Relaxed structures from a DFT study of an O vacancy near the interface of amorphous Al2O3 on amorphous InGa3Zn2O8

They can include metastable forms and reference structures, such as a clean host or a free molecule. Learned potentials proposed many of the starting structures, and made any amorphous part.

A reaction's end (Al52Ga30H2In10O157Zn20, charge +2), relaxed in r2SCAN:
271
Lattice="11 0 0 0 11 0 0 0 25.3497" pbc="T T T"
O 0.205 9.951 0.226
Ga 8.375 3.814 0.303
In 2.454 3.865 0.438
Zn 7.389 0.291 0.56
Zn 3.687 0.614 0.642
H 6.06 7.235 0.608
Ga 9.463 9.103 0.838
Ga 5.409 4.838 1.039
O 3.688 5.505 1.045
H 6.535 7.601 1.07
O 5.76 3.01 1.196
O 8.919 5.404 1.173
In 10.888 6.176 1.21
Ga 3.084 7.287 1.17
O 1.317 7.793 1.329
O 3.022 2.251 1.647
O 9.021 2.773 1.694
O 3.166 10.097 1.669
O 0.325 0.96 1.787
Zn 10.948 2.863 1.777
Zn 1.308 9.94 1.914
O 6.184 0.274 2.126
O 8.886 10.52 2.062
O 0.845 4.49 2.269
O 9.746 7.796 2.264
O 4.076 7.875 2.584
Ga 5.969 1.978 2.676
O 5.861 5.461 2.751
Zn 8.274 6.359 2.785
O 7.146 7.913 2.992
Ga 10.14 0.364 3.159
Ga 2.795 1.943 3.427
Zn 8.674 3.591 3.36
Ga 3.799 9.712 3.351
In 7.228 9.934 3.403
Ga 5.538 7.22 3.454
O 0.274 9.857 3.61
O 4.595 2.527 3.876
Ga 10.635 8.082 3.873
O 7.212 2.389 3.959
Zn 4.684 4.575 4.012
Ga 1.248 4.806 4.048
O 0.862 6.712 3.955
O 2.869 0.263 4.072
O 9.921 1.855 4.293
O 8.617 5.198 4.322
O 5.372 9.673 4.334
O 1.732 2.933 4.508
O 3.024 5.243 4.785
O 8.606 10.642 4.863
O 2.942 8.839 4.999
Zn 1.597 10.318 5.087
Ga 8.227 1.459 5.239
Zn 2.301 7.065 5.263
O 5.216 7.159 5.258
O 9.889 7.976 5.531
Ga 5.426 2.392 5.585
O 5.834 4.212 5.651
O 0.438 4.658 5.775
Zn 10.606 2.897 5.886
Ga 4.629 8.837 5.938
O 6.579 1.068 6.123
In 7.738 4.946 6.241
Zn 10.609 6.323 6.447
O 8.671 2.812 6.527
In 2.366 3.817 6.514
Zn 4.741 5.813 6.503
O 0.534 10.28 6.645
O 3.97 2.394 6.732
In 9.059 9.527 6.666
O 4.486 10.401 6.974
O 1.401 7.098 7.085
O 7.028 9.118 7.168
O 0.897 2.433 7.424
O 9.167 5.674 7.481
Ga 6.252 10.76 7.456
Zn 1.466 0.569 7.72
O 3.489 5.082 7.747
O 6.281 5.92 7.706
Ga 0.842 8.719 7.686
O 4.187 7.991 7.793
O 8.81 0.173 8.109
O 10.114 8.654 8.345
Ga 4.379 1.896 8.445
In 8.012 2.18 8.519
O 6.079 1.181 8.702
Zn 2.874 6.674 8.733
Ga 3.811 9.739 8.652
In 6.163 7.794 8.764
O 3.091 0.687 8.86
O 1.985 9.435 8.881
Ga 5.504 4.786 9.055
Ga 0.367 2.71 9.212
O 7.156 3.96 9.211
Zn 8.802 5.083 9.265
O 9.652 3.186 9.545
O 5.492 9.729 9.541
O 4.469 3.283 9.643
O 0.233 0.847 9.694
O 1.585 3.946 9.827
Ga 9.556 10.954 9.826
Ga 9.501 7.886 9.88
O 4.851 6.274 9.986
O 7.762 7.356 9.981
Zn 1.871 10.998 10.339
O 10.022 6.208 10.394
O 2.011 6.921 10.538
Zn 6.259 0.243 10.565
O 8.175 1.015 10.574
Ga 3.061 3.35 10.82
O 9.831 9.457 10.933
In 0.708 5.37 11.204
O 3.009 9.784 11.262
O 2.434 1.737 11.47
In 9.139 2.61 11.684
Zn 7.893 6.324 11.727
Ga 4.493 6.335 11.795
Ga 2.19 8.27 11.822
O 3.545 4.662 12.039
O 5.302 1.033 12.056
O 10.998 3.512 12.09
O 8.22 4.475 12.157
O 6.12 6.896 12.429
Zn 3.645 0.179 12.473
Ga 1.039 1.562 12.735
O 10.27 1.032 12.78
Ga 9.883 9.126 12.812
O 3.488 7.46 12.918
O 8.537 7.854 12.954
O 0.649 8.332 12.963
O 0.676 5.643 13.301
O 1.943 0.052 13.44
Ga 6.191 1.868 13.395
Ga 6.782 8.256 13.533
O 8.037 2.116 13.627
O 6.002 3.682 13.669
Zn 4.119 4.101 13.758
Al 7.832 4.108 13.839
O 6.613 10.053 13.766
Al 0.168 4.061 13.872
O 1.373 2.76 14.036
Al 0.732 7.079 14.261
O 9.732 10.027 14.419
Ga 9.457 0.941 14.562
O 9.538 4.037 14.618
Al 3.764 7.509 14.742
O 7.514 5.622 14.814
O 4.223 5.715 14.978
O 3.391 9.306 15.046
O 5.549 1.379 15.119
O 5.779 7.637 15.077
Al 2.025 10.483 15.072
O 2.128 6.836 15.265
O 10.372 7.293 15.332
Al 6.517 10.866 15.299
O 3.337 3.425 15.5
Al 5.887 5.817 15.622
Al 8.811 6.506 15.723
Al 1.534 2.499 15.804
O 0.867 4.301 15.84
Al 2.566 5.133 15.811
O 8.105 0.391 15.92
O 10.564 1.906 15.896
Al 9.987 9.012 15.92
O 2.361 0.93 16.029
O 0.728 9.67 16.014
O 8.304 8.227 16.084
Al 4.849 2.714 16.169
Al 9.847 3.569 16.386
O 5.856 4.159 16.488
O 5.779 9.837 16.497
Al 6.624 8.245 16.72
Al 4.114 9.378 16.667
O 8.156 2.909 17.021
O 9.042 5.211 16.965
O 4.137 7.68 17.036
O 6.713 6.416 17.201
Al 7.353 4.468 17.398
Al 8.076 1.229 17.482
O 2.667 5.291 17.562
O 4.433 1.977 17.684
O 1.66 2.574 17.739
Al 1.247 9.656 17.732
O 3.035 10.201 17.685
Al 2.816 1.039 17.896
Al 2.907 6.969 18.053
O 10.3 9.159 18.112
O 10.45 3.508 18.183
O 1.503 7.997 18.215
Al 1.286 4.342 18.308
O 6.655 0.65 18.362
O 6.92 8.607 18.447
O 9.463 0.825 18.513
Al 0.036 1.816 18.508
O 1.038 0.229 18.558
O 0.26 5.786 18.569
Al 9.588 5.139 18.887
Al 7.345 6.915 18.94
Al 10.859 7.498 18.927
O 9.101 6.935 19.04
O 7.54 4.906 19.123
Al 5.267 1.639 19.257
Al 6.521 10.128 19.389
Al 9.565 10.25 19.37
O 3.514 0.966 19.683
O 3.509 6.745 19.706
O 4.984 9.336 19.952
O 1.993 4.229 20.053
O 0.6 1.91 20.209
O 6.051 3.005 20.191
O 6.128 6.64 20.271
O 8.061 9.967 20.286
Al 1.149 0.166 20.431
Al 4.745 7.715 20.542
Al 6.29 4.79 20.592
O 9.909 4.824 20.607
O 2.282 9.727 20.612
O 5.856 0.537 20.657
O 0.275 7.569 20.666
Al 3.93 10.559 20.71
Al 2.998 5.47 20.814
O 10.575 10.389 20.781
Al 1.404 3.017 21.245
Al 6.797 1.885 21.545
O 4.486 4.779 21.51
Al 0.152 5.876 21.451
Al 1.796 8.185 21.56
O 8.463 2.647 21.864
O 1.871 6.263 21.892
O 3.726 8.038 21.988
Al 7.939 9.978 22.048
Al 9.03 4.36 22.096
O 7.304 5.004 22.095
O 1.197 0.473 22.215
O 2.829 2.522 22.263
O 0.467 3.945 22.376
O 3.991 10.933 22.49
Al 10.82 10.314 22.617
O 7.575 0.57 22.688
Al 4.264 3.46 22.694
O 6.484 9.296 22.719
O 5.783 2.597 22.849
O 9.948 6.023 22.754
O 9.336 9.182 22.766
Al 2.616 0.899 23.059
O 0.958 8.899 23.057
Al 8.756 1.765 23.444
Al 9.459 7.531 23.456
Al 5.378 10.571 23.525
Al 6.776 5.77 23.586
Al 4.102 7.905 23.689
O 10.168 0.686 23.841
O 5.4 6.774 23.859
O 7.836 7.122 23.939
O 9.343 3.709 23.967
Al 0.109 4.007 24.066
Al 6.658 8.403 24.327
O 4.152 3.525 24.469
O 5.01 9.171 24.585
O 2.178 0.614 24.7
Al 5.817 2.533 24.705
O 2.726 7.772 24.715
O 5.283 0.807 24.807
Al 1.032 8.435 24.831
O 7.639 2.031 24.884
O 6.693 4.617 24.955
O 0.969 5.223 24.979
O 10.335 7.71 24.971
O 0.606 2.671 25.142
Al 0.458 0.817 25.231
O 7.792 9.423 25.331

A reaction's end (Al52Ga30H2In10O157Zn20, charge +2), relaxed in HSE06:
271
Lattice="11 0 0 0 11 0 0 0 25.3497" pbc="T T T"
Ga 8.389 3.829 0.205
O 7.838 9.317 0.18
In 2.52 3.765 0.311
O 0.288 9.884 0.298
Zn 7.39 0.232 0.668
Zn 3.63 0.631 0.705
H 6.249 6.907 0.717
Ga 3.097 7.046 0.869
Ga 9.546 9.084 0.903
Ga 5.585 5.078 0.952
O 3.728 5.36 1.01
O 8.851 5.436 1.131
O 5.796 3.145 1.202
In 10.841 6.145 1.167
O 1.403 7.681 1.202
O 9.037 2.822 1.61
O 0.347 1.001 1.717
O 2.979 2.261 1.678
Zn 10.977 2.9 1.663
H 4.027 8.868 1.932
Zn 1.423 9.671 1.922
O 3.296 10.15 1.983
O 4.26 7.891 2.079
O 8.942 10.534 2.114
O 6.225 0.353 2.245
O 0.683 4.555 2.349
O 9.812 7.776 2.288
Ga 6.027 2.108 2.662
O 5.838 5.576 2.766
Zn 8.224 6.396 2.759
Ga 10.235 0.43 3.086
O 7.184 8.002 3.082
Zn 8.728 3.645 3.289
Ga 5.533 7.352 3.359
Ga 2.78 2.14 3.47
In 7.295 10.002 3.474
O 0.317 9.866 3.569
Ga 3.807 10.209 3.748
O 7.267 2.477 3.948
O 4.617 2.604 3.87
Ga 10.629 8.1 3.916
Zn 4.681 4.669 3.988
O 0.939 6.827 3.981
Ga 1.206 4.922 4.081
O 2.757 0.555 4.344
O 9.963 1.855 4.272
O 8.635 5.234 4.292
O 5.411 9.712 4.388
O 1.69 3.074 4.535
O 3.022 5.298 4.806
O 2.943 8.995 5.004
O 8.588 10.685 4.961
O 5.02 7.218 5.121
Zn 1.46 10.355 5.117
Ga 8.258 1.519 5.223
Zn 2.355 7.156 5.293
Ga 5.432 2.492 5.592
O 5.868 4.294 5.626
O 9.897 8.04 5.564
O 0.44 4.75 5.822
Zn 10.643 2.954 5.873
Ga 4.641 8.845 6.004
O 6.575 1.156 6.093
In 7.781 4.965 6.216
O 8.709 2.836 6.521
In 2.369 3.905 6.539
Zn 4.783 5.864 6.461
Zn 10.626 6.402 6.524
O 3.994 2.495 6.748
In 9.06 9.566 6.725
O 0.5 10.328 6.722
O 4.5 10.453 6.967
O 1.433 7.182 7.095
O 7.011 9.172 7.172
O 0.915 2.508 7.443
Ga 6.266 10.833 7.403
O 9.157 5.709 7.476
O 6.281 6.017 7.675
Ga 0.85 8.771 7.747
Zn 1.44 0.636 7.773
O 3.541 5.142 7.752
O 4.207 8.046 7.769
O 8.812 0.199 8.15
Ga 4.394 1.943 8.448
O 10.116 8.645 8.367
In 8.024 2.212 8.528
O 6.088 1.202 8.691
Ga 3.832 9.804 8.654
Zn 2.915 6.715 8.778
In 6.17 7.842 8.793
O 3.112 0.727 8.855
O 2.022 9.476 8.906
Ga 5.46 4.843 8.997
O 7.118 4 9.083
Ga 0.359 2.761 9.235
Zn 8.775 5.12 9.258
O 9.639 3.218 9.55
O 4.459 3.323 9.644
O 5.476 9.742 9.571
O 0.249 0.883 9.686
Ga 9.569 0 9.865
O 1.591 3.971 9.858
Ga 9.492 7.908 9.915
O 4.84 6.318 9.984
O 7.764 7.35 9.979
Zn 1.919 0.052 10.369
O 10.02 6.227 10.4
Zn 6.264 0.269 10.571
O 8.187 1.058 10.588
O 2.009 6.939 10.561
Ga 3.065 3.361 10.846
O 9.819 9.483 10.95
In 0.695 5.397 11.217
O 2.998 9.792 11.303
O 2.438 1.746 11.496
In 9.16 2.62 11.718
Ga 4.497 6.343 11.81
Zn 7.891 6.322 11.76
Ga 2.205 8.27 11.863
O 3.587 4.664 12.05
O 5.319 1.018 12.084
O 10.992 3.543 12.083
O 8.194 4.457 12.158
O 6.12 6.906 12.431
Zn 3.687 0.127 12.537
O 10.303 1.045 12.793
Ga 1.08 1.529 12.794
Ga 9.89 9.113 12.832
O 3.5 7.455 12.95
O 8.53 7.865 12.947
O 0.648 8.318 12.971
O 0.685 5.642 13.302
Ga 6.209 1.845 13.428
O 1.98 0.04 13.499
O 8.054 2.097 13.629
Ga 6.78 8.247 13.558
O 6.014 3.653 13.699
Zn 4.137 4.111 13.785
Al 7.841 4.087 13.85
O 6.591 10.036 13.796
Al 0.174 4.059 13.862
O 1.394 2.781 14.038
Al 0.739 7.066 14.272
O 9.747 10.021 14.426
Ga 9.468 0.935 14.575
O 9.554 4.024 14.603
O 7.527 5.598 14.816
Al 3.77 7.492 14.804
O 4.234 5.702 15.008
O 5.551 1.352 15.136
O 5.806 7.609 15.097
O 3.416 9.293 15.075
Al 2.046 10.461 15.136
O 2.128 6.81 15.267
O 10.367 7.277 15.32
Al 6.513 10.838 15.333
O 3.338 3.426 15.521
Al 5.903 5.788 15.635
Al 8.815 6.483 15.74
Al 1.532 2.502 15.814
O 8.11 0.365 15.917
O 10.585 1.899 15.869
O 0.866 4.288 15.867
Al 2.568 5.131 15.856
Al 9.996 8.988 15.921
O 2.347 0.937 16.043
O 0.727 9.637 16.035
O 8.318 8.209 16.088
Al 4.846 2.697 16.175
Al 9.887 3.56 16.381
O 5.873 4.126 16.494
O 5.792 9.798 16.535
Al 6.645 8.206 16.734
Al 4.124 9.343 16.714
O 8.188 2.876 16.962
O 9.08 5.183 16.951
O 4.127 7.635 17.008
O 6.764 6.369 17.187
Al 7.402 4.424 17.357
Al 8.085 1.214 17.471
O 2.667 5.297 17.601
O 2.984 10.177 17.646
O 4.409 1.938 17.666
O 1.655 2.556 17.763
Al 1.225 9.605 17.764
Al 2.788 1.008 17.901
Al 2.97 6.964 18.146
O 10.303 9.106 18.123
O 10.444 3.465 18.196
O 6.654 0.633 18.338
Al 1.317 4.319 18.35
O 1.51 7.945 18.252
O 9.477 0.808 18.488
Al 0.045 1.793 18.528
O 6.957 8.535 18.46
O 1.022 0.198 18.579
O 0.256 5.71 18.665
Al 9.582 5.046 18.949
Al 7.37 6.836 18.924
Al 10.865 7.432 18.965
O 7.606 4.774 19.087
O 9.113 6.85 19.084
Al 5.239 1.561 19.207
Al 6.497 10.075 19.342
Al 9.565 10.237 19.343
O 3.512 0.926 19.67
O 4.871 9.346 19.697
O 3.612 6.774 19.764
O 2.062 4.206 20.064
O 6.121 6.466 20.143
O 0.608 1.881 20.241
O 6.036 2.925 20.151
O 8.059 10.038 20.228
Al 1.119 0.135 20.466
Al 6.287 4.708 20.514
O 5.829 0.467 20.627
O 2.246 9.726 20.627
O 9.872 4.67 20.682
O 0.276 7.498 20.692
Al 5.028 7.828 20.662
Al 3.917 10.483 20.676
Al 3.073 5.487 20.817
O 10.558 10.333 20.762
Al 1.461 2.998 21.228
Al 6.674 1.819 21.464
O 4.509 4.657 21.489
Al 0.163 5.79 21.489
Al 1.827 8.122 21.527
O 6.298 8.584 21.768
O 1.902 6.226 21.893
O 3.698 8.089 21.917
Al 7.704 9.544 21.89
O 8.35 2.299 21.979
O 7.292 4.839 22.044
Al 8.974 4.149 22.134
O 2.826 2.392 22.243
O 1.124 0.388 22.279
O 0.566 3.948 22.369
O 4.039 10.869 22.512
Al 4.259 3.336 22.639
Al 10.73 10.178 22.561
O 9.214 9.044 22.683
O 9.979 5.976 22.796
O 7.219 0.037 22.898
O 5.739 2.398 22.851
Al 2.601 0.775 23.048
O 0.894 8.822 23.024
Al 8.536 1.308 23.468
Al 6.686 5.714 23.457
Al 9.399 7.451 23.462
Al 4.274 7.917 23.528
Al 5.499 10.729 23.54
O 5.196 6.489 23.808
O 10.058 0.461 23.878
O 9.356 3.73 23.931
O 7.745 7.051 23.93
Al 0.113 4.003 24.023
O 5.404 9.106 24.302
O 4.141 3.41 24.403
O 2.869 7.953 24.616
O 2.195 0.52 24.722
Al 5.802 2.541 24.745
O 6.709 4.492 24.804
Al 1.057 8.401 24.754
O 5.234 0.796 24.941
O 7.607 1.882 24.879
Al 6.718 8.08 24.941
O 0.628 2.613 25.042
O 1.004 5.157 25.015
O 10.32 7.703 24.964
Al 0.459 0.749 25.207

A reaction's end (Al52Ga30H2In10O157Zn20, charge +2), relaxed in HSE06:
271
Lattice="11 0 0 0 11 0 0 0 25.3497" pbc="T T T"
O 0.204 9.95 0.208
Ga 8.377 3.826 0.286
In 2.465 3.865 0.41
Zn 7.349 0.284 0.541
Zn 3.678 0.619 0.628
H 6.053 7.266 0.59
Ga 9.462 9.106 0.827
Ga 5.412 4.843 1.038
O 3.691 5.502 1.008
H 6.531 7.627 1.052
O 5.76 3.015 1.185
O 8.924 5.412 1.156
In 10.883 6.179 1.188
Ga 3.087 7.28 1.152
O 1.319 7.78 1.304
O 3.014 2.265 1.637
O 9.029 2.796 1.676
Zn 10.954 2.876 1.727
O 3.163 10.109 1.672
O 0.319 0.968 1.753
Zn 1.306 9.938 1.889
O 6.197 0.284 2.141
O 8.887 10.51 2.067
O 9.749 7.801 2.248
O 0.823 4.507 2.258
O 4.074 7.875 2.562
Ga 5.972 1.99 2.671
O 5.839 5.478 2.742
Zn 8.268 6.363 2.769
O 7.141 7.916 2.985
Ga 10.146 0.38 3.12
Ga 3.799 9.71 3.342
Ga 2.804 1.946 3.418
Zn 8.672 3.578 3.357
In 7.231 9.93 3.397
Ga 5.53 7.241 3.455
O 0.269 9.871 3.589
O 4.598 2.538 3.864
Ga 10.622 8.1 3.861
O 7.209 2.389 3.955
Zn 4.679 4.596 4.02
Ga 1.235 4.814 4.027
O 0.832 6.723 3.962
O 2.887 0.269 4.064
O 9.903 1.832 4.289
O 8.586 5.192 4.307
O 5.375 9.624 4.315
O 1.732 2.934 4.487
O 2.999 5.247 4.749
O 8.556 10.629 4.89
O 2.943 8.83 4.979
Zn 1.602 10.307 5.058
Ga 8.207 1.447 5.235
Zn 2.281 7.06 5.259
O 5.199 7.131 5.258
O 9.874 8.007 5.517
Ga 5.407 2.398 5.577
O 5.827 4.211 5.654
O 0.414 4.652 5.74
Zn 10.583 2.896 5.888
Ga 4.616 8.81 5.925
O 6.549 1.071 6.109
In 7.728 4.932 6.216
Zn 10.597 6.335 6.414
O 8.649 2.795 6.527
In 2.341 3.817 6.472
Zn 4.739 5.798 6.55
O 0.579 10.3 6.644
O 3.959 2.406 6.727
In 9.034 9.522 6.673
O 4.481 10.373 6.958
O 1.367 7.132 7.073
O 7.026 9.125 7.202
O 0.894 2.454 7.426
O 9.152 5.661 7.441
Ga 6.233 10.763 7.435
Zn 1.485 0.6 7.707
O 3.382 5.106 7.693
O 6.28 5.883 7.74
Ga 0.838 8.751 7.686
O 4.198 7.972 7.792
O 8.83 0.179 8.114
O 10.109 8.674 8.343
Ga 4.382 1.909 8.434
In 8.03 2.166 8.528
Ga 3.817 9.723 8.635
O 6.08 1.18 8.688
Zn 2.826 6.671 8.713
O 3.106 0.687 8.846
In 6.156 7.787 8.774
O 2.006 9.411 8.893
Ga 5.588 4.779 9.136
Ga 0.388 2.705 9.222
Zn 8.854 5.069 9.233
O 7.207 3.937 9.267
O 9.675 3.172 9.543
O 5.477 9.722 9.543
O 4.468 3.306 9.617
O 0.253 0.844 9.691
Ga 9.576 10.961 9.827
O 1.587 3.938 9.864
Ga 9.493 7.892 9.871
O 4.884 6.26 10.012
O 7.763 7.35 9.976
Zn 1.902 10.998 10.331
O 10.044 6.218 10.364
Zn 6.26 0.247 10.558
O 8.194 1.021 10.572
O 2.028 6.9 10.563
Ga 3.078 3.355 10.827
O 9.824 9.456 10.933
In 0.698 5.373 11.211
O 2.992 9.777 11.296
O 2.447 1.742 11.482
In 9.143 2.619 11.688
Zn 7.878 6.329 11.738
Ga 4.493 6.336 11.811
Ga 2.195 8.255 11.84
O 3.591 4.647 12.048
O 5.324 1.022 12.074
O 10.985 3.53 12.095
O 8.221 4.476 12.173
O 6.113 6.909 12.445
Zn 3.659 0.164 12.488
O 10.29 1.057 12.789
Ga 1.062 1.559 12.758
Ga 9.884 9.11 12.808
O 3.486 7.447 12.941
O 8.528 7.861 12.955
O 0.646 8.316 12.967
O 0.679 5.636 13.306
Ga 6.209 1.855 13.415
O 1.96 0.064 13.471
O 8.052 2.109 13.627
Ga 6.78 8.258 13.55
O 6.021 3.665 13.696
Zn 4.146 4.105 13.777
O 6.608 10.05 13.796
Al 0.158 4.058 13.866
Al 7.84 4.104 13.852
O 1.371 2.774 14.048
Al 0.733 7.067 14.266
O 9.737 10.03 14.404
Ga 9.463 0.947 14.559
O 9.543 4.039 14.63
O 7.52 5.617 14.831
Al 3.76 7.498 14.773
O 4.23 5.711 14.999
O 5.559 1.376 15.136
O 5.79 7.633 15.095
O 3.386 9.298 15.056
Al 2.028 10.481 15.096
O 2.123 6.815 15.272
O 10.364 7.29 15.324
Al 6.522 10.863 15.324
O 3.345 3.422 15.508
Al 5.894 5.817 15.639
Al 8.808 6.504 15.741
Al 1.524 2.498 15.815
Al 2.57 5.119 15.824
O 8.114 0.391 15.924
O 10.565 1.908 15.894
O 0.869 4.292 15.873
Al 9.988 9.009 15.891
O 2.354 0.933 16.043
O 0.718 9.668 16.021
O 8.315 8.23 16.093
Al 4.855 2.714 16.182
Al 9.86 3.568 16.393
O 5.863 4.158 16.506
O 5.777 9.829 16.513
Al 6.635 8.243 16.728
Al 4.112 9.368 16.673
O 8.169 2.91 17.027
O 9.05 5.207 16.974
O 4.12 7.667 17.021
O 6.728 6.417 17.205
Al 7.366 4.464 17.402
Al 8.09 1.23 17.484
O 2.667 5.285 17.57
O 4.435 1.97 17.69
O 1.66 2.567 17.75
Al 1.233 9.65 17.741
O 3.023 10.193 17.676
Al 2.817 1.032 17.9
Al 2.898 6.964 18.05
O 10.314 9.158 18.139
O 10.457 3.506 18.191
O 1.5 7.991 18.218
Al 1.279 4.34 18.299
O 6.668 0.649 18.36
O 9.476 0.827 18.513
Al 0.047 1.816 18.516
O 6.921 8.599 18.455
O 1.042 0.225 18.567
O 0.26 5.785 18.577
Al 9.592 5.141 18.892
Al 7.349 6.907 18.944
Al 10.858 7.496 18.937
O 9.102 6.93 19.043
O 7.54 4.905 19.125
Al 5.274 1.629 19.257
Al 6.53 10.129 19.39
Al 9.578 10.257 19.374
O 3.526 0.951 19.678
O 3.515 6.745 19.697
O 1.994 4.232 20.046
O 4.991 9.335 19.951
O 0.611 1.905 20.215
O 6.053 3.002 20.189
O 6.127 6.632 20.268
O 8.071 9.973 20.28
Al 1.152 0.162 20.435
Al 4.749 7.712 20.534
Al 6.288 4.786 20.59
O 9.905 4.821 20.61
O 2.281 9.722 20.613
O 5.872 0.537 20.651
O 0.273 7.561 20.673
Al 3.927 10.546 20.705
Al 3.001 5.471 20.802
O 10.577 10.395 20.788
Al 1.414 3.023 21.235
Al 0.16 5.862 21.45
Al 6.801 1.888 21.539
O 4.484 4.773 21.501
Al 1.794 8.177 21.556
O 8.46 2.652 21.864
O 1.879 6.265 21.879
O 3.73 8.039 21.977
Al 7.951 9.987 22.039
Al 9.022 4.366 22.095
O 7.298 5.007 22.095
O 1.203 0.464 22.215
O 2.832 2.517 22.251
O 0.487 3.962 22.363
O 4.001 10.939 22.479
Al 10.826 10.31 22.616
O 7.576 0.574 22.684
Al 4.267 3.452 22.678
O 6.496 9.305 22.704
O 5.784 2.593 22.841
O 9.952 6.02 22.751
O 9.341 9.184 22.759
Al 2.623 0.898 23.045
O 0.957 8.891 23.05
Al 8.755 1.771 23.438
Al 9.466 7.534 23.442
Al 5.397 10.584 23.502
Al 6.777 5.781 23.582
Al 4.111 7.925 23.677
O 10.168 0.69 23.828
O 5.412 6.798 23.851
O 7.842 7.13 23.921
O 9.351 3.711 23.955
Al 0.114 4.014 24.047
Al 6.665 8.41 24.307
O 4.152 3.513 24.45
O 5.022 9.189 24.562
O 2.182 0.617 24.683
Al 5.819 2.537 24.694
O 2.739 7.791 24.706
O 5.301 0.805 24.801
Al 1.035 8.431 24.821
O 7.64 2.044 24.873
O 6.691 4.632 24.952
O 0.972 5.213 24.977
O 10.336 7.714 24.958
O 0.62 2.672 25.111
Al 0.461 0.819 25.206
O 7.796 9.427 25.318
